Relaxed crystal structures

Co3Ga4 (R-3m), relaxed in r2SCAN:
{"group": "R-3m", "cell": {"a": 4.016, "c": 19.319}, "sites": [["Co", "3a", 0, 0, 0], ["Co", "6c", 0, 0, 0.2544], ["Ga", "6c", 0, 0, 0.1292], ["Ga", "6c", 0, 0, 0.3811]]}
